Relaxed structures from a DFT study of HfI4 adsorbed on bare θ-TaN(0001), ending in Ta

They can include metastable forms and reference structures, such as a clean host or a free molecule. Learned potentials proposed many of the starting structures, and made any amorphous part.

A slab (HfI4N36Ta48), relaxed in r2SCAN+rVV10 with the first 36 atoms held:
89
Lattice="10.1499 0 0 -5.0749 8.79 0 0 0 30" pbc="T T F"
Ta 0 0 5
Ta 5.075 0 5
Ta 2.537 1.465 5
Ta 7.612 1.465 5
Ta 0 2.93 5
Ta 5.075 2.93 5
Ta -2.537 4.395 5
Ta 2.537 4.395 5
Ta 0 5.86 5
Ta 5.075 5.86 5
Ta -2.537 7.325 5
Ta 2.537 7.325 5
N 3.383 0 6.44
N 8.458 0 6.44
N 0.846 1.465 6.44
N 5.921 1.465 6.44
N -1.692 2.93 6.44
N 3.383 2.93 6.44
N 0.846 4.395 6.44
N 5.921 4.395 6.44
N -1.692 5.86 6.44
N 3.383 5.86 6.44
N -4.229 7.325 6.44
N 0.846 7.325 6.44
Ta 0 0 7.88
Ta 5.075 0 7.88
Ta 2.537 1.465 7.88
Ta 7.612 1.465 7.88
Ta 0 2.93 7.88
Ta 5.075 2.93 7.88
Ta -2.537 4.395 7.88
Ta 2.537 4.395 7.88
Ta 0 5.86 7.88
Ta 5.075 5.86 7.88
Ta -2.537 7.325 7.88
Ta 2.537 7.325 7.88
N 3.382 0 9.321
N 8.458 0.003 9.326
N 0.844 1.465 9.322
N 5.922 1.465 9.326
N 3.384 2.929 9.324
N 8.458 2.927 9.327
N 0.843 4.393 9.323
N 5.921 4.392 9.319
N -1.693 5.858 9.322
N 3.381 5.859 9.317
N -4.23 7.326 9.322
N 0.845 7.323 9.32
Ta 10.145 0.001 10.772
Ta 2.537 1.465 10.768
Ta 7.618 1.465 10.78
Ta -0.005 2.929 10.774
Ta 5.073 2.93 10.771
Ta -2.536 4.396 10.771
Ta 2.538 4.391 10.764
Ta -0.003 5.857 10.766
Ta 5.074 5.858 10.756
Ta -2.539 7.325 10.765
Ta 2.536 7.322 10.763
Ta -0.001 8.788 10.764
N 0.848 1.467 12.198
N 5.931 1.458 12.21
N -1.686 2.946 12.201
N 3.37 2.928 12.193
N 0.841 4.401 12.192
N 5.923 4.41 12.172
N -1.697 5.864 12.202
N 3.385 5.86 12.177
N 0.854 7.301 12.164
N 5.922 7.321 12.186
N -1.713 8.789 12.175
N 3.388 8.768 12.193
Ta 2.496 1.453 13.648
Ta 5.09 2.924 13.65
Ta 2.518 4.449 13.643
Ta 5.089 5.863 13.614
Ta 2.54 7.275 13.638
Ta -0.009 8.767 13.61
Ta 0.064 0.008 13.663
Ta 7.637 1.453 13.699
Ta 0.036 2.948 13.663
Ta 7.55 4.419 13.658
Ta 0.002 5.86 13.653
Ta -2.544 7.324 13.656
Hf 5.988 1.369 15.917
I 3.366 2.915 16.009
I -1.694 3.216 16.028
I -0.808 7.449 16.035
I 3.403 8.392 16.06

A slab (HfI4N36Ta48), relaxed in r2SCAN+rVV10 with the first 36 atoms held:
89
Lattice="10.1499 0 0 -5.0749 8.79 0 0 0 30" pbc="T T F"
Ta 0 0 5
Ta 5.075 0 5
Ta 2.537 1.465 5
Ta 7.612 1.465 5
Ta 0 2.93 5
Ta 5.075 2.93 5
Ta -2.537 4.395 5
Ta 2.537 4.395 5
Ta 0 5.86 5
Ta 5.075 5.86 5
Ta -2.537 7.325 5
Ta 2.537 7.325 5
N 3.383 0 6.44
N 8.458 0 6.44
N 0.846 1.465 6.44
N 5.921 1.465 6.44
N -1.692 2.93 6.44
N 3.383 2.93 6.44
N 0.846 4.395 6.44
N 5.921 4.395 6.44
N -1.692 5.86 6.44
N 3.383 5.86 6.44
N -4.229 7.325 6.44
N 0.846 7.325 6.44
Ta 0 0 7.88
Ta 5.075 0 7.88
Ta 2.537 1.465 7.88
Ta 7.612 1.465 7.88
Ta 0 2.93 7.88
Ta 5.075 2.93 7.88
Ta -2.537 4.395 7.88
Ta 2.537 4.395 7.88
Ta 0 5.86 7.88
Ta 5.075 5.86 7.88
Ta -2.537 7.325 7.88
Ta 2.537 7.325 7.88
N 3.383 0 9.325
N 0.846 1.466 9.327
N 5.92 1.463 9.32
N -1.689 2.93 9.324
N 3.381 2.927 9.322
N 0.843 4.389 9.323
N 5.918 4.394 9.321
N -1.693 5.861 9.319
N 3.385 5.86 9.32
N 0.846 7.325 9.32
N 5.919 7.326 9.323
N 3.385 8.787 9.322
Ta 0.002 -0.001 10.775
Ta 5.077 0.001 10.77
Ta 2.537 1.465 10.777
Ta 7.614 1.46 10.76
Ta -0.001 2.93 10.783
Ta 5.071 2.929 10.767
Ta -2.539 4.397 10.761
Ta 2.534 4.388 10.762
Ta -0.004 5.857 10.761
Ta 5.073 5.86 10.77
Ta -2.538 7.33 10.767
Ta 2.539 7.324 10.764
N 3.386 0.001 12.198
N 0.848 1.478 12.211
N 5.91 1.468 12.181
N -1.689 2.945 12.202
N 3.374 2.928 12.187
N 0.843 4.393 12.191
N 5.899 4.383 12.179
N 3.383 5.85 12.182
N -1.683 5.886 12.166
N -4.225 7.325 12.19
N 0.841 7.314 12.176
N 3.402 8.756 12.178
Ta 7.642 1.46 13.584
Ta 5.078 2.903 13.648
Ta 2.546 4.418 13.627
Ta 7.588 4.425 13.605
Ta 0.02 5.89 13.629
Ta 2.513 7.273 13.647
Ta 0.048 0.019 13.657
Ta 2.541 1.479 13.676
Ta 5.055 5.841 13.664
Ta -2.552 7.315 13.652
Ta -0.017 8.75 13.662
Ta 0.024 2.974 13.753
Hf 7.392 2.892 15.92
I 3.319 8.748 15.933
I -3.354 5.877 16.025
I 4.349 1.472 16.058
I -0.069 3.352 16.721

A slab (HfI4N36Ta48), relaxed in r2SCAN+rVV10 with the first 36 atoms held:
89
Lattice="10.1499 0 0 -5.0749 8.79 0 0 0 30" pbc="T T F"
Ta 0 0 5
Ta 5.075 0 5
Ta 2.537 1.465 5
Ta 7.612 1.465 5
Ta 0 2.93 5
Ta 5.075 2.93 5
Ta -2.537 4.395 5
Ta 2.537 4.395 5
Ta 0 5.86 5
Ta 5.075 5.86 5
Ta -2.537 7.325 5
Ta 2.537 7.325 5
N 3.383 0 6.44
N 8.458 0 6.44
N 0.846 1.465 6.44
N 5.921 1.465 6.44
N -1.692 2.93 6.44
N 3.383 2.93 6.44
N 0.846 4.395 6.44
N 5.921 4.395 6.44
N -1.692 5.86 6.44
N 3.383 5.86 6.44
N -4.229 7.325 6.44
N 0.846 7.325 6.44
Ta 0 0 7.88
Ta 5.075 0 7.88
Ta 2.537 1.465 7.88
Ta 7.612 1.465 7.88
Ta 0 2.93 7.88
Ta 5.075 2.93 7.88
Ta -2.537 4.395 7.88
Ta 2.537 4.395 7.88
Ta 0 5.86 7.88
Ta 5.075 5.86 7.88
Ta -2.537 7.325 7.88
Ta 2.537 7.325 7.88
N 3.385 0.003 9.323
N 0.844 1.464 9.323
N 5.918 1.464 9.322
N -1.693 2.93 9.323
N 3.383 2.927 9.322
N 0.843 4.395 9.324
N 5.921 4.395 9.325
N -1.691 5.858 9.324
N 3.384 5.86 9.323
N 0.845 7.323 9.323
N 5.919 7.323 9.324
N 3.385 8.788 9.324
Ta 5.075 0.001 10.768
Ta 2.539 1.465 10.768
Ta 7.614 1.462 10.764
Ta -0.002 2.932 10.768
Ta 5.074 2.927 10.768
Ta 2.534 4.395 10.764
Ta 7.612 4.393 10.771
Ta -0.003 5.858 10.772
Ta 5.073 5.859 10.771
Ta -2.536 7.327 10.761
Ta 2.541 7.325 10.768
Ta 5.075 8.786 10.772
N 3.398 0.027 12.179
N 0.838 1.465 12.191
N 5.922 1.464 12.188
N 3.382 2.93 12.188
N 8.464 2.912 12.187
N 0.844 4.394 12.185
N 5.918 4.39 12.195
N -1.693 5.849 12.193
N 3.366 5.856 12.187
N 0.849 7.318 12.192
N 5.912 7.319 12.193
N 3.382 8.789 12.185
Ta 7.587 1.461 13.639
Ta 5.074 2.93 13.648
Ta 2.547 4.372 13.639
Ta -2.526 7.346 13.585
Ta -0.011 0.033 13.665
Ta 2.5 1.518 13.657
Ta -0.028 2.899 13.651
Ta 7.595 4.382 13.66
Ta 5.073 5.836 13.66
Ta 0.034 5.867 13.665
Ta 2.524 7.285 13.651
Ta 0.065 8.785 13.657
I 3.39 0.013 15.936
I -0.807 4.377 16.014
Hf -3.253 6.083 16.003
I 4.195 7.349 16.015
I 6.434 5.281 18.609

A slab (HfI4N36Ta48), relaxed in r2SCAN+rVV10 with the first 36 atoms held:
89
Lattice="10.1499 0 0 -5.0749 8.79 0 0 0 30" pbc="T T F"
Ta 0 0 5
Ta 5.075 0 5
Ta 2.537 1.465 5
Ta 7.612 1.465 5
Ta 0 2.93 5
Ta 5.075 2.93 5
Ta -2.537 4.395 5
Ta 2.537 4.395 5
Ta 0 5.86 5
Ta 5.075 5.86 5
Ta -2.537 7.325 5
Ta 2.537 7.325 5
N 3.383 0 6.44
N 8.458 0 6.44
N 0.846 1.465 6.44
N 5.921 1.465 6.44
N -1.692 2.93 6.44
N 3.383 2.93 6.44
N 0.846 4.395 6.44
N 5.921 4.395 6.44
N -1.692 5.86 6.44
N 3.383 5.86 6.44
N -4.229 7.325 6.44
N 0.846 7.325 6.44
Ta 0 0 7.88
Ta 5.075 0 7.88
Ta 2.537 1.465 7.88
Ta 7.612 1.465 7.88
Ta 0 2.93 7.88
Ta 5.075 2.93 7.88
Ta -2.537 4.395 7.88
Ta 2.537 4.395 7.88
Ta 0 5.86 7.88
Ta 5.075 5.86 7.88
Ta -2.537 7.325 7.88
Ta 2.537 7.325 7.88
N 3.383 0 9.32
N 8.462 0.002 9.327
N 0.84 1.462 9.327
N 5.922 1.465 9.322
N -1.69 2.926 9.324
N 3.383 2.929 9.321
N 0.844 4.393 9.322
N 5.92 4.393 9.319
N -1.691 5.859 9.319
N 3.382 5.859 9.32
N -4.232 7.328 9.326
N 0.845 7.324 9.321
Ta -0.002 0.001 10.79
Ta 5.077 0 10.763
Ta 2.536 1.467 10.766
Ta 7.618 1.465 10.778
Ta -0.005 2.924 10.777
Ta 5.075 2.929 10.766
Ta 2.536 4.392 10.763
Ta 7.615 4.388 10.763
Ta -0.001 5.859 10.766
Ta 5.071 5.859 10.761
Ta -2.536 7.326 10.761
Ta 2.536 7.327 10.765
N 3.398 0.024 12.166
N 0.845 1.458 12.205
N 5.916 1.467 12.184
N 3.374 2.926 12.187
N 8.46 2.921 12.212
N 0.843 4.397 12.184
N 5.922 4.385 12.164
N -1.688 5.85 12.164
N 3.351 5.857 12.165
N 0.851 7.329 12.186
N 5.917 7.329 12.211
N 3.389 8.786 12.206
Ta 5.081 0.035 13.647
Ta 2.508 1.464 13.635
Ta 2.501 4.409 13.648
Ta 7.578 4.452 13.614
Ta 5.047 5.836 13.604
Ta -2.505 7.335 13.605
Ta 2.549 7.348 13.636
Ta 7.571 1.43 13.664
Ta 0.048 2.948 13.662
Ta 5.048 2.897 13.652
Ta 0.043 5.867 13.651
Ta -5.056 8.756 13.779
I 8.383 3.048 15.905
Hf 6.421 6.453 15.925
I 4.201 4.381 16.023
I -0.823 7.345 16.023
I 5.124 8.691 16.9

A slab (HfI4N36Ta48), relaxed in rev-vdW-DF2 with the first 36 atoms held:
89
Lattice="10.1844 0 0 -5.0922 8.8199 0 0 0 30.102" pbc="T T F"
Ta 0 0 5.017
Ta 5.092 0 5.017
Ta 2.546 1.47 5.017
Ta 7.638 1.47 5.017
Ta 0 2.94 5.017
Ta 5.092 2.94 5.017
Ta -2.546 4.41 5.017
Ta 2.546 4.41 5.017
Ta 0 5.88 5.017
Ta 5.092 5.88 5.017
Ta -2.546 7.35 5.017
Ta 2.546 7.35 5.017
N 3.394 0 6.462
N 8.487 0 6.462
N 0.849 1.47 6.462
N 5.941 1.47 6.462
N -1.698 2.94 6.462
N 3.395 2.94 6.462
N 0.849 4.41 6.462
N 5.941 4.41 6.462
N -1.698 5.88 6.462
N 3.394 5.88 6.462
N -4.243 7.35 6.462
N 0.849 7.35 6.462
Ta 0 0 7.907
Ta 5.092 0 7.907
Ta 2.546 1.47 7.907
Ta 7.638 1.47 7.907
Ta 0 2.94 7.907
Ta 5.092 2.94 7.907
Ta -2.546 4.41 7.907
Ta 2.546 4.41 7.907
Ta 0 5.88 7.907
Ta 5.092 5.88 7.907
Ta -2.546 7.35 7.907
Ta 2.546 7.35 7.907
N 3.393 5.879 9.348
N 3.394 0.001 9.353
N 8.487 0.003 9.357
N 0.848 1.471 9.354
N 5.942 1.47 9.358
N 3.396 2.94 9.356
N 8.487 2.937 9.358
N 0.846 4.408 9.354
N 5.941 4.407 9.351
N -1.699 5.878 9.353
N 0.848 7.348 9.352
N -4.244 7.351 9.354
Ta 10.18 0.001 10.808
Ta 2.546 1.47 10.805
Ta 7.644 1.47 10.815
Ta -0.004 2.939 10.81
Ta 5.091 2.941 10.808
Ta -2.544 4.412 10.807
Ta 2.547 4.406 10.8
Ta -0.003 5.877 10.802
Ta 5.091 5.878 10.793
Ta -2.547 7.35 10.802
Ta 2.545 7.347 10.798
Ta -0.001 8.818 10.802
N 3.374 0.001 12.219
N 0.85 1.473 12.24
N 3.382 2.939 12.231
N -1.692 2.955 12.238
N 0.844 4.417 12.232
N 5.945 4.424 12.215
N -1.702 5.884 12.245
N 3.398 5.88 12.218
N -4.242 7.346 12.227
N 0.859 7.325 12.208
N 3.399 8.8 12.23
N 5.952 1.464 12.252
Ta 0.06 0.009 13.706
Ta 2.506 1.458 13.693
Ta 7.667 1.458 13.739
Ta 5.106 2.934 13.697
Ta 0.032 2.958 13.704
Ta 7.577 4.434 13.7
Ta 2.528 4.462 13.685
Ta 0.006 5.878 13.695
Ta 5.107 5.883 13.659
Ta -2.558 7.349 13.699
Ta 2.546 7.302 13.679
Ta -0.005 8.799 13.659
Hf 6.001 1.387 15.964
I 3.36 2.939 16.055
I -1.684 3.232 16.079
I -0.832 7.447 16.075
I 3.429 8.422 16.106

A slab (HfI4N36Ta48), relaxed in vdW-DF2 with the first 36 atoms held:
89
Lattice="10.427 0 0 -5.2135 9.03 0 0 0 30.819" pbc="T T F"
Ta 0 0 5.137
Ta 5.214 0 5.137
Ta 2.606 1.505 5.137
Ta 7.82 1.505 5.137
Ta 0 3.01 5.137
Ta 5.214 3.01 5.137
Ta -2.606 4.515 5.137
Ta 2.606 4.515 5.137
Ta 0 6.02 5.137
Ta 5.213 6.02 5.137
Ta -2.606 7.525 5.137
Ta 2.606 7.525 5.137
N 3.475 0 6.616
N 8.689 0 6.616
N 0.869 1.505 6.616
N 6.083 1.505 6.616
N -1.738 3.01 6.616
N 3.475 3.01 6.616
N 0.869 4.515 6.616
N 6.083 4.515 6.616
N -1.738 6.02 6.616
N 3.475 6.02 6.616
N -4.345 7.525 6.616
N 0.869 7.525 6.616
Ta 0 0 8.095
Ta 5.214 0 8.095
Ta 2.606 1.505 8.095
Ta 7.82 1.505 8.095
Ta 0 3.01 8.095
Ta 5.214 3.01 8.095
Ta -2.606 4.515 8.095
Ta 2.606 4.515 8.095
Ta 0 6.02 8.095
Ta 5.213 6.02 8.095
Ta -2.606 7.525 8.095
Ta 2.606 7.525 8.095
N 3.475 0.001 9.575
N 8.688 0.003 9.579
N 0.867 1.505 9.576
N 6.083 1.504 9.581
N 3.477 3.009 9.578
N 8.69 3.007 9.581
N 0.866 4.513 9.576
N 6.083 4.512 9.574
N -1.739 6.018 9.575
N 3.474 6.019 9.571
N -4.345 7.526 9.576
N 0.868 7.524 9.575
Ta 10.421 0 11.066
Ta 2.608 1.506 11.063
Ta 7.825 1.504 11.074
Ta -0.005 3.009 11.067
Ta 5.211 3.01 11.069
Ta -2.604 4.516 11.065
Ta 2.608 4.51 11.058
Ta -0.003 6.018 11.059
Ta 5.212 6.018 11.05
Ta -2.607 7.526 11.059
Ta 2.605 7.522 11.058
Ta -0.002 9.027 11.062
N 3.452 0.002 12.504
N 0.871 1.505 12.525
N 6.091 1.496 12.545
N -1.732 3.027 12.516
N 3.463 3.008 12.515
N 0.864 4.523 12.519
N 6.091 4.528 12.499
N -1.745 6.022 12.527
N 3.474 6.02 12.505
N -4.338 7.522 12.513
N 0.884 7.5 12.492
N 3.476 9.007 12.512
Ta 0.068 0.009 14.042
Ta 2.55 1.491 14.022
Ta 0.031 3.03 14.038
Ta 5.228 3.004 14.041
Ta 7.76 4.546 14.037
Ta 2.589 4.575 14.017
Ta 0.013 6.019 14.021
Ta 5.238 6.016 13.983
Ta -2.62 7.519 14.03
Ta 2.618 7.473 14.024
Ta -0.01 9.002 14.002
Ta 7.836 1.499 14.064
Hf 6.157 1.387 16.362
I 3.448 2.998 16.544
I -1.715 3.329 16.556
I -0.846 7.644 16.567
I 3.518 8.52 16.628
